Relaxed structures from a DFT study of these cases:
- I in place of one Si atom in the top plane of the Ru/Si-terminated CsCl-type RuSi(110) surface
- I in place of one Si atom 2.1 Å below the Ru/Si-terminated CsCl-type RuSi(110) surface
- I in place of one Si atom 4.2 Å below the Ru/Si-terminated CsCl-type RuSi(110) surface

They can include metastable forms, forms that only their symmetry keeps from distorting, and reference structures, such as a clean host or a free molecule. Many lattices were held, and may come from another functional. Learned potentials proposed many of the starting structures, and made any amorphous part.

A slab (1 I, 36 Ru and 35 Si atoms), relaxed in rev-vdW-DF2 with the first 24 atoms held:
72
Lattice="8.7915 0 0 -2.9305 8.2887 0 0 0 23.9" pbc="T T F"
Ru 4.396 0 5.5
Si 1.954 0.691 5.5
Ru -0.488 1.381 5.5
Si 5.861 2.072 5.5
Ru 3.419 2.763 5.5
Si 0.977 3.454 5.5
Ru -1.465 4.144 5.5
Si 4.884 4.835 5.5
Ru 2.442 5.526 5.5
Si 0 6.216 5.5
Ru -2.442 6.907 5.5
Si 3.907 7.598 5.5
Si 0 0 7.572
Ru 6.349 0.691 7.572
Si 3.907 1.381 7.572
Ru 1.465 2.072 7.572
Si -0.977 2.763 7.572
Ru 5.373 3.454 7.572
Si 2.93 4.144 7.572
Ru 0.488 4.835 7.572
Si -1.954 5.526 7.572
Ru 4.396 6.216 7.572
Si 1.954 6.907 7.572
Ru -0.489 7.598 7.572
Ru 4.395 0.001 9.626
Si 1.959 0.694 9.647
Ru -0.488 1.382 9.633
Si 5.859 2.073 9.648
Ru 3.424 2.766 9.623
Si 0.979 3.456 9.647
Ru -1.466 4.146 9.627
Si 4.881 4.834 9.647
Ru 2.437 5.525 9.623
Si 0.002 6.217 9.648
Ru -2.443 6.91 9.633
Si 3.901 7.596 9.647
Si -0.001 0.001 11.706
Ru 6.338 0.685 11.697
Si 3.907 1.381 11.732
Ru 1.485 2.079 11.688
Si -0.97 2.752 11.722
Ru 5.375 3.455 11.696
Si 2.93 4.145 11.733
Ru 0.485 4.837 11.696
Si 6.83 5.538 11.721
Ru 4.375 6.212 11.688
Si 1.953 6.908 11.732
Ru -0.479 7.606 11.697
Ru 4.395 -0.001 13.748
Ru -0.483 1.413 13.685
Ru 3.428 2.765 13.741
Ru -1.465 4.145 13.718
Ru 2.431 5.522 13.74
Ru 6.343 6.877 13.685
Si 5.862 2.067 13.838
Si 0.988 3.464 13.84
Si 4.871 4.826 13.84
Si -0.003 6.223 13.837
Si 1.908 0.68 13.854
Si 3.952 7.61 13.854
Ru 6.366 0.645 15.775
Ru 1.53 2.08 15.779
Si -0.958 2.737 15.779
Ru 5.405 3.456 15.78
Ru 0.454 4.837 15.78
Si 6.816 5.556 15.78
Ru 4.324 6.21 15.777
Ru -0.505 7.647 15.775
Si 4.008 1.363 15.946
Si 2.929 4.145 15.946
Si 1.852 6.929 15.947
I 0.013 0.02 17.327

A slab (1 I, 36 Ru and 35 Si atoms), relaxed in rev-vdW-DF2 with the first 24 atoms held:
72
Lattice="8.7915 0 0 -2.9305 8.2887 0 0 0 23.9" pbc="T T F"
Ru 4.396 0 5.5
Si 1.954 0.691 5.5
Ru -0.488 1.381 5.5
Si 5.861 2.072 5.5
Ru 3.419 2.763 5.5
Si 0.977 3.454 5.5
Ru -1.465 4.144 5.5
Si 4.884 4.835 5.5
Ru 2.442 5.526 5.5
Si 0 6.216 5.5
Ru -2.442 6.907 5.5
Si 3.907 7.598 5.5
Si 0 0 7.572
Ru 6.349 0.691 7.572
Si 3.907 1.381 7.572
Ru 1.465 2.072 7.572
Si -0.977 2.763 7.572
Ru 5.373 3.454 7.572
Si 2.93 4.144 7.572
Ru 0.488 4.835 7.572
Si -1.954 5.526 7.572
Ru 4.396 6.216 7.572
Si 1.954 6.907 7.572
Ru -0.489 7.598 7.572
Ru 4.413 0.011 9.628
Ru -0.489 1.383 9.635
Ru 3.418 2.758 9.637
Ru -1.458 4.145 9.65
Ru 2.429 5.52 9.617
Si 0.005 6.226 9.644
Ru 6.337 6.906 9.625
Si 1.956 0.694 9.652
Si 5.862 2.071 9.659
Si 0.986 3.437 9.656
Si 4.875 4.838 9.651
Si 3.902 7.6 9.655
Ru -0.477 7.57 11.634
Si 0.002 0.037 11.723
Ru 6.36 0.697 11.708
Ru 1.444 2.104 11.699
Ru 5.359 3.442 11.711
Si 2.942 4.144 11.741
Ru 0.532 4.848 11.711
Si 6.832 5.513 11.693
Ru 4.359 6.205 11.678
Si 1.963 6.922 11.73
Si 3.891 1.38 11.766
Si 7.81 2.764 11.764
Ru 6.319 6.848 13.633
Ru -1.454 4.141 13.71
Ru 1.527 8.247 13.734
Ru 8.219 1.403 13.828
Ru 3.431 2.833 13.798
Si 4.887 4.884 13.848
Ru 2.501 5.549 13.813
Si 0.024 6.138 13.765
Si 5.819 2.149 13.909
Si 0.962 3.522 13.865
Si 3.918 7.654 13.892
I 1.972 0.548 14.322
Ru 5.379 3.673 15.828
Ru 0.434 4.99 15.805
Ru 4.562 6.424 15.829
Ru 6.172 0.821 15.863
Ru 1.33 2.323 15.97
Si 7.713 2.944 15.994
Si -1.714 6.235 16.046
Si 2.172 6.841 16.003
Si 2.933 4.337 16.102
Si 8.453 0.431 16.368
Si 3.927 1.905 16.398
Ru 0.162 7.944 16.38

A slab (1 I, 36 Ru and 35 Si atoms), relaxed in rev-vdW-DF2 with the first 24 atoms held:
72
Lattice="8.7915 0 0 -2.9305 8.2887 0 0 0 23.9" pbc="T T F"
Ru 4.396 0 5.5
Si 1.954 0.691 5.5
Ru -0.488 1.381 5.5
Si 5.861 2.072 5.5
Ru 3.419 2.763 5.5
Si 0.977 3.454 5.5
Ru -1.465 4.144 5.5
Si 4.884 4.835 5.5
Ru 2.442 5.526 5.5
Si 0 6.216 5.5
Ru -2.442 6.907 5.5
Si 3.907 7.598 5.5
Si 0 0 7.572
Ru 6.349 0.691 7.572
Si 3.907 1.381 7.572
Ru 1.465 2.072 7.572
Si -0.977 2.763 7.572
Ru 5.373 3.454 7.572
Si 2.93 4.144 7.572
Ru 0.488 4.835 7.572
Si -1.954 5.526 7.572
Ru 4.396 6.216 7.572
Si 1.954 6.907 7.572
Ru -0.489 7.598 7.572
Ru 4.405 0.007 9.632
Ru -0.482 1.384 9.615
Ru 3.419 2.759 9.639
Ru -1.464 4.145 9.641
Ru 2.441 5.521 9.632
Si -0.01 6.224 9.646
Ru 6.333 6.906 9.625
Si 3.914 7.605 9.649
Si 1.942 0.689 9.651
Si 5.871 2.072 9.657
Si 0.979 3.43 9.655
Si 4.887 4.836 9.654
Ru -0.486 7.568 11.644
Ru 6.397 0.696 11.681
Si 3.865 1.405 11.724
Ru 1.427 2.094 11.692
Si 7.808 2.753 11.748
Ru 5.371 3.444 11.715
Si 2.929 4.147 11.747
Ru 0.496 4.832 11.691
Si 6.829 5.539 11.741
Ru 4.399 6.215 11.7
Si 1.972 6.901 11.692
Si 0.015 0.018 11.779
Ru 1.525 8.264 13.626
Si 0.022 6.137 13.736
Ru 3.419 2.823 13.751
Si 0.968 3.509 13.85
Ru -1.461 4.15 13.751
Si 4.849 4.87 13.849
Ru 2.445 5.545 13.755
Ru 6.305 6.855 13.76
Ru 8.197 1.413 13.863
Si 5.825 2.102 13.861
Si 3.883 7.661 13.894
I 2.083 0.538 14.443
Ru 5.349 3.544 15.788
Ru 0.442 5.022 15.8
Ru 4.335 6.322 15.811
Ru 6.021 0.794 15.873
Si 1.855 6.988 15.895
Ru 1.39 2.402 15.976
Si 7.72 2.878 16.039
Si 2.905 4.336 16.044
Si 6.762 5.41 16.019
Si 8.288 0.33 16.394
Ru -1.405 7.55 16.513
Si 3.805 1.868 16.578

A slab (1 I, 36 Ru and 35 Si atoms), relaxed in rev-vdW-DF2 with the first 24 atoms held:
72
Lattice="8.7915 0 0 -2.9305 8.2887 0 0 0 23.9" pbc="T T F"
Ru 4.396 0 5.5
Si 1.954 0.691 5.5
Ru -0.488 1.381 5.5
Si 5.861 2.072 5.5
Ru 3.419 2.763 5.5
Si 0.977 3.454 5.5
Ru -1.465 4.144 5.5
Si 4.884 4.835 5.5
Ru 2.442 5.526 5.5
Si 0 6.216 5.5
Ru -2.442 6.907 5.5
Si 3.907 7.598 5.5
Si 0 0 7.572
Ru 6.349 0.691 7.572
Si 3.907 1.381 7.572
Ru 1.465 2.072 7.572
Si -0.977 2.763 7.572
Ru 5.373 3.454 7.572
Si 2.93 4.144 7.572
Ru 0.488 4.835 7.572
Si -1.954 5.526 7.572
Ru 4.396 6.216 7.572
Si 1.954 6.907 7.572
Ru -0.489 7.598 7.572
Ru 3.432 2.733 9.612
Si 0.928 3.435 9.602
Si 4.933 4.854 9.602
Ru 2.43 5.556 9.612
Ru 4.396 0 9.655
Si 1.953 0.676 9.655
Ru 8.302 1.378 9.656
Si 5.877 2.062 9.657
Ru -1.465 4.144 9.652
Si -0.016 6.227 9.657
Ru -2.44 6.91 9.657
Si 3.908 7.613 9.655
Ru 6.36 0.694 11.736
Ru 1.436 2.015 11.732
Ru 5.438 3.434 11.739
Ru 0.423 4.855 11.739
Ru 4.426 6.274 11.732
Ru -0.498 7.595 11.736
Si 0.001 0 11.777
Si 3.938 1.302 11.786
Si -0.965 2.753 11.783
I 2.931 4.144 11.795
Si 6.826 5.536 11.783
Si 1.924 6.987 11.787
Ru 4.396 0 13.806
Ru -0.481 1.38 13.788
Ru -1.465 4.144 13.804
Ru 6.343 6.908 13.788
Si 1.947 0.675 13.935
Si 5.88 2.067 13.935
Ru 3.434 2.722 13.866
Ru 2.428 5.567 13.866
Si -0.019 6.221 13.935
Si 3.915 7.613 13.935
Si 0.928 3.436 14.011
Si 4.934 4.852 14.011
Ru 6.359 0.695 15.858
Ru 1.466 2.054 15.883
Ru 5.381 3.439 15.884
Ru 0.482 4.85 15.885
Ru 4.396 6.234 15.883
Ru -0.498 7.593 15.858
Si 0 0 16.082
Si 3.916 1.357 16.104
Si -0.974 2.763 16.076
Si 2.931 4.144 16.081
Si 6.837 5.524 16.076
Si 1.946 6.932 16.103
